Relaxed surfaces of Ba4Zn5As4O3 (C2221)

Miller indices refer to the conventional cell with roughly a = 5.9 Å, b = 38.5 Å, c = 5.9 Å. A slab's termination, or an adsorbate's site, needn't be the most stable one. Unless it was free, the lattice is the bulk crystal's, which may come from another functional.

A (170) slab (16 As, 16 Ba, 12 O and 20 Zn atoms), relaxed in RPBE with the first 26 atoms held:
64
Lattice="6.0358 0 0 0 29.0717 0 0 0 23.8463" pbc="T T F"
Zn 3.016 28.56 10.271
Zn 6.034 28.577 10.294
As 1.509 1.64 10.353
Ba 1.509 18.664 10.788
Zn 4.527 6.298 10.887
O 3.018 20.833 10.887
Ba 1.509 23.002 10.984
As 1.509 10.954 11.419
Zn 0.001 13.087 11.481
Zn 3.02 13.11 11.5
Ba 4.527 2.862 11.645
As 1.509 15.249 11.569
O 3.201 5.336 11.8
O 0.183 5.066 12.047
Ba 1.509 7.541 12.201
As 4.527 24.225 12.277
Zn 0.002 26.364 12.346
Zn 3.019 26.387 12.365
As 4.527 28.52 12.427
Ba 4.527 16.472 12.862
Zn 1.509 4.105 12.96
O 0 18.641 12.96
Ba 4.527 20.81 13.058
As 4.527 8.762 13.493
Zn 3.017 10.897 13.552
Zn 6.034 10.915 13.576
As 4.541 3.765 8.145
O 0.317 9.879 8.13
Ba 1.228 12.024 8.231
As 4.574 28.567 8.175
Zn 5.863 1.73 8.448
Zn 3.228 1.73 8.48
Ba 4.299 20.965 8.775
Zn 1.213 8.463 8.915
Ba 4.861 25.319 9.032
O 5.721 22.805 9.14
As 4.426 13.361 9.207
As 4.586 17.542 9.321
Ba 1.558 5.058 9.457
O 2.692 7.589 9.601
Zn 3.158 15.522 9.644
Zn 5.871 15.454 9.652
Ba 4.404 9.505 9.897
O 5.85 7.387 10.116
As 1.626 26.339 10.239
As 4.644 13.135 13.607
O 2.833 3.016 13.73
Ba 1.386 0.897 13.949
O 5.71 2.814 14.245
Zn 0.14 23.952 14.203
Zn 2.854 24.02 14.194
Ba 4.576 5.345 14.389
As 1.568 21.932 14.525
As 1.408 26.113 14.64
O 2.703 16.669 14.706
Ba 1.843 14.155 14.814
Zn 4.231 1.939 14.931
Ba 1.281 18.509 15.072
Zn 0.21 8.673 15.366
Zn 2.845 8.672 15.399
Ba 4.246 27.45 15.616
O 3.334 0.524 15.717
As 1.523 6.637 15.702
As 1.556 10.907 15.672

A (170) slab with C added as an adsorbate (16 As, 16 Ba, 1 C, 12 O and 20 Zn atoms), relaxed in RPBE with the first 38 atoms held:
65
Lattice="6.0358 0 0 0 29.0717 0 0 0 23.8463" pbc="T T F"
As 4.541 3.765 6.895
O 0.317 9.879 6.88
As 4.574 28.567 6.925
Ba 1.228 12.024 6.981
Zn 3.228 1.73 7.23
Zn 5.863 1.73 7.198
Ba 4.299 20.965 7.525
Zn 1.213 8.463 7.665
Ba 4.861 25.319 7.782
O 5.721 22.805 7.89
As 4.426 13.361 7.957
As 4.586 17.542 8.071
Ba 1.558 5.058 8.207
O 2.692 7.589 8.351
Zn 3.158 15.522 8.394
Zn 5.871 15.454 8.402
Ba 4.404 9.505 8.647
O 5.85 7.387 8.866
As 1.626 26.339 8.989
Zn 3.016 28.56 9.021
Zn 6.034 28.577 9.044
As 1.509 1.64 9.103
Ba 1.509 18.664 9.538
Zn 4.527 6.298 9.637
O 3.018 20.833 9.637
Ba 1.509 23.002 9.734
As 1.509 10.954 10.169
Zn 0.001 13.087 10.231
Zn 3.02 13.11 10.25
As 1.509 15.249 10.319
Ba 4.527 2.862 10.395
O 3.201 5.336 10.55
O 0.183 5.066 10.797
Ba 1.509 7.541 10.951
As 4.527 24.225 11.027
Zn 0.002 26.364 11.096
Zn 3.019 26.387 11.115
As 4.527 28.52 11.177
Zn 1.666 4.319 11.736
Ba 4.406 16.547 11.708
Ba 4.448 20.939 11.79
O 5.8 18.727 11.951
As 4.604 8.928 12.305
As 4.644 13.283 12.345
O 2.861 3.065 12.501
Zn 0.026 11.077 12.496
Zn 3.196 11.079 12.516
Ba 1.368 0.955 12.67
Zn 2.844 24.058 12.949
Zn 0.133 23.986 12.959
O 5.684 2.786 13.097
Ba 4.689 5.216 13.168
As 1.556 21.98 13.284
As 1.398 26.145 13.382
Ba 1.762 14.124 13.548
O 2.51 16.633 13.499
Zn 4.192 1.914 13.736
C 1.599 11.145 13.773
Ba 1.193 18.562 13.913
As 1.616 6.444 14.332
Zn 0.061 8.377 14.316
Zn 3.141 8.367 14.286
Ba 4.222 27.466 14.362
O 3.251 0.517 14.482
As 1.604 10.104 15.298

A (170) slab with C added as an adsorbate (16 As, 16 Ba, 1 C, 12 O and 20 Zn atoms, net moment 0.7 μB), relaxed in RPBE with the first 38 atoms held:
65
Lattice="6.0358 0 0 0 29.0717 0 0 0 23.8463" pbc="T T F"
As 4.541 3.765 6.895
O 0.317 9.879 6.88
As 4.574 28.567 6.925
Ba 1.228 12.024 6.981
Zn 3.228 1.73 7.23
Zn 5.863 1.73 7.198
Ba 4.299 20.965 7.525
Zn 1.213 8.463 7.665
Ba 4.861 25.319 7.782
O 5.721 22.805 7.89
As 4.426 13.361 7.957
As 4.586 17.542 8.071
Ba 1.558 5.058 8.207
O 2.692 7.589 8.351
Zn 3.158 15.522 8.394
Zn 5.871 15.454 8.402
Ba 4.404 9.505 8.647
O 5.85 7.387 8.866
As 1.626 26.339 8.989
Zn 3.016 28.56 9.021
Zn 6.034 28.577 9.044
As 1.509 1.64 9.103
Ba 1.509 18.664 9.538
Zn 4.527 6.298 9.637
O 3.018 20.833 9.637
Ba 1.509 23.002 9.734
As 1.509 10.954 10.169
Zn 0.001 13.087 10.231
Zn 3.02 13.11 10.25
As 1.509 15.249 10.319
Ba 4.527 2.862 10.395
O 3.201 5.336 10.55
O 0.183 5.066 10.797
Ba 1.509 7.541 10.951
As 4.527 24.225 11.027
Zn 0.002 26.364 11.096
Zn 3.019 26.387 11.115
As 4.527 28.52 11.177
Zn 1.645 4.149 11.556
Ba 4.476 16.595 11.688
Ba 4.459 20.949 11.76
O 5.876 18.736 11.882
As 4.556 8.885 12.188
Zn 0.064 11.06 12.409
Zn 3.058 11.08 12.38
As 4.635 13.19 12.392
O 2.867 3.074 12.487
Ba 1.397 0.923 12.689
Zn 0.127 24.002 12.973
Zn 2.855 24.076 12.96
O 5.697 2.817 13.064
Ba 4.675 5.235 13.184
As 1.564 22.017 13.303
As 1.4 26.175 13.382
O 2.592 16.695 13.499
Ba 1.821 14.33 13.609
Zn 4.248 1.901 13.726
Ba 1.255 18.657 13.875
Zn 0.178 8.896 14.091
Zn 2.906 8.899 14.066
C 1.539 7.371 14.271
Ba 4.241 27.441 14.352
O 3.297 0.525 14.482
As 1.568 10.995 14.548
As 1.624 5.726 14.982

A (170) slab with C added as an adsorbate (16 As, 16 Ba, 1 C, 12 O and 20 Zn atoms), relaxed in RPBE with the first 38 atoms held:
65
Lattice="6.0358 0 0 0 29.0717 0 0 0 23.8463" pbc="T T F"
As 4.541 3.765 6.895
O 0.317 9.879 6.88
As 4.574 28.567 6.925
Ba 1.228 12.024 6.981
Zn 3.228 1.73 7.23
Zn 5.863 1.73 7.198
Ba 4.299 20.965 7.525
Zn 1.213 8.463 7.665
Ba 4.861 25.319 7.782
O 5.721 22.805 7.89
As 4.426 13.361 7.957
As 4.586 17.542 8.071
Ba 1.558 5.058 8.207
O 2.692 7.589 8.351
Zn 3.158 15.522 8.394
Zn 5.871 15.454 8.402
Ba 4.404 9.505 8.647
O 5.85 7.387 8.866
As 1.626 26.339 8.989
Zn 3.016 28.56 9.021
Zn 6.034 28.577 9.044
As 1.509 1.64 9.103
Ba 1.509 18.664 9.538
Zn 4.527 6.298 9.637
O 3.018 20.833 9.637
Ba 1.509 23.002 9.734
As 1.509 10.954 10.169
Zn 0.001 13.087 10.231
Zn 3.02 13.11 10.25
As 1.509 15.249 10.319
Ba 4.527 2.862 10.395
O 3.201 5.336 10.55
O 0.183 5.066 10.797
Ba 1.509 7.541 10.951
As 4.527 24.225 11.027
Zn 0.002 26.364 11.096
Zn 3.019 26.387 11.115
As 4.527 28.52 11.177
Ba 4.467 16.553 11.691
Ba 4.449 20.964 11.773
O 5.858 18.71 11.894
Zn 1.687 4.495 11.967
As 4.561 8.926 12.105
Zn 3.072 11.005 12.295
Zn 0.095 10.917 12.42
As 4.679 13.16 12.408
O 2.885 3.045 12.472
Ba 1.359 1.043 12.697
Zn 0.134 23.996 12.961
Zn 2.851 24.071 12.957
Ba 4.719 5.3 13.088
O 5.701 2.884 13.197
As 1.567 21.981 13.279
As 1.402 26.142 13.389
C 1.682 5.941 13.542
O 2.583 16.672 13.505
Ba 1.841 14.271 13.6
Zn 4.173 2.009 13.765
Ba 1.223 18.625 13.877
Zn 3.394 9.143 14.36
Ba 4.218 27.525 14.359
O 3.266 0.569 14.502
As 1.67 10.933 14.575
Zn 5.92 9.131 14.769
As 1.692 7.023 14.919

A (170) slab with C added as an adsorbate (16 As, 16 Ba, 1 C, 12 O and 20 Zn atoms), relaxed in RPBE with the first 38 atoms held:
65
Lattice="6.0358 0 0 0 29.0717 0 0 0 23.8463" pbc="T T F"
As 4.541 3.765 6.895
O 0.317 9.879 6.88
As 4.574 28.567 6.925
Ba 1.228 12.024 6.981
Zn 3.228 1.73 7.23
Zn 5.863 1.73 7.198
Ba 4.299 20.965 7.525
Zn 1.213 8.463 7.665
Ba 4.861 25.319 7.782
O 5.721 22.805 7.89
As 4.426 13.361 7.957
As 4.586 17.542 8.071
Ba 1.558 5.058 8.207
O 2.692 7.589 8.351
Zn 3.158 15.522 8.394
Zn 5.871 15.454 8.402
Ba 4.404 9.505 8.647
O 5.85 7.387 8.866
As 1.626 26.339 8.989
Zn 3.016 28.56 9.021
Zn 6.034 28.577 9.044
As 1.509 1.64 9.103
Ba 1.509 18.664 9.538
Zn 4.527 6.298 9.637
O 3.018 20.833 9.637
Ba 1.509 23.002 9.734
As 1.509 10.954 10.169
Zn 0.001 13.087 10.231
Zn 3.02 13.11 10.25
As 1.509 15.249 10.319
Ba 4.527 2.862 10.395
O 3.201 5.336 10.55
O 0.183 5.066 10.797
Ba 1.509 7.541 10.951
As 4.527 24.225 11.027
Zn 0.002 26.364 11.096
Zn 3.019 26.387 11.115
As 4.527 28.52 11.177
Zn 1.634 4.286 11.717
Ba 4.398 16.503 11.762
Ba 4.445 20.925 11.803
O 5.757 18.682 12.016
As 4.574 8.869 12.197
Zn 0.07 10.893 12.323
Zn 3.207 11.086 12.35
As 4.721 13.205 12.371
O 2.85 3.091 12.51
Ba 1.364 0.995 12.708
Zn 2.841 24.047 12.95
Zn 0.13 23.981 12.959
O 5.681 2.852 13.107
Ba 4.643 5.323 13.171
As 1.547 21.963 13.27
As 1.4 26.139 13.387
O 2.499 16.543 13.55
Zn 4.204 1.966 13.749
Ba 1.821 14.044 13.667
C 1.88 10.744 13.834
Zn 2.639 8.773 13.893
Ba 1.203 18.512 13.934
As 1.526 6.694 14.448
Zn 5.977 8.599 14.435
Ba 4.221 27.486 14.351
O 3.276 0.553 14.487
As 0.526 11.086 15.048

A (170) slab (16 As, 16 Ba, 12 O and 20 Zn atoms), relaxed in RPBE with the first 38 atoms held:
64
Lattice="6.0358 0 0 0 29.0717 0 0 0 23.8463" pbc="T T F"
As 4.541 3.765 6.895
O 0.317 9.879 6.88
As 4.574 28.567 6.925
Ba 1.228 12.024 6.981
Zn 3.228 1.73 7.23
Zn 5.863 1.73 7.198
Ba 4.299 20.965 7.525
Zn 1.213 8.463 7.665
Ba 4.861 25.319 7.782
O 5.721 22.805 7.89
As 4.426 13.361 7.957
As 4.586 17.542 8.071
Ba 1.558 5.058 8.207
O 2.692 7.589 8.351
Zn 3.158 15.522 8.394
Zn 5.871 15.454 8.402
Ba 4.404 9.505 8.647
O 5.85 7.387 8.866
As 1.626 26.339 8.989
Zn 3.016 28.56 9.021
Zn 6.034 28.577 9.044
As 1.509 1.64 9.103
Ba 1.509 18.664 9.538
Zn 4.527 6.298 9.637
O 3.018 20.833 9.637
Ba 1.509 23.002 9.734
As 1.509 10.954 10.169
Zn 0.001 13.087 10.231
Zn 3.02 13.11 10.25
As 1.509 15.249 10.319
Ba 4.527 2.862 10.395
O 3.201 5.336 10.55
O 0.183 5.066 10.797
Ba 1.509 7.541 10.951
As 4.527 24.225 11.027
Zn 0.002 26.364 11.096
Zn 3.019 26.387 11.115
As 4.527 28.52 11.177
Ba 4.443 16.546 11.694
Zn 1.649 4.334 11.763
Ba 4.451 20.952 11.776
O 5.852 18.723 11.891
As 4.579 8.889 12.184
Zn 3.088 11.001 12.432
As 4.651 13.193 12.383
O 2.855 3.083 12.505
Zn 0.071 10.997 12.465
Ba 1.358 1.01 12.709
Zn 0.134 23.997 12.961
Zn 2.848 24.068 12.954
O 5.685 2.857 13.121
Ba 4.678 5.335 13.171
As 1.562 21.985 13.273
As 1.401 26.149 13.387
O 2.568 16.678 13.495
Ba 1.806 14.218 13.601
Zn 4.191 1.989 13.756
Ba 1.212 18.605 13.884
Zn 0.259 8.683 14.076
Zn 2.909 8.683 14.084
As 1.593 6.634 14.376
Ba 4.22 27.509 14.362
O 3.271 0.564 14.491
As 1.604 10.903 14.522
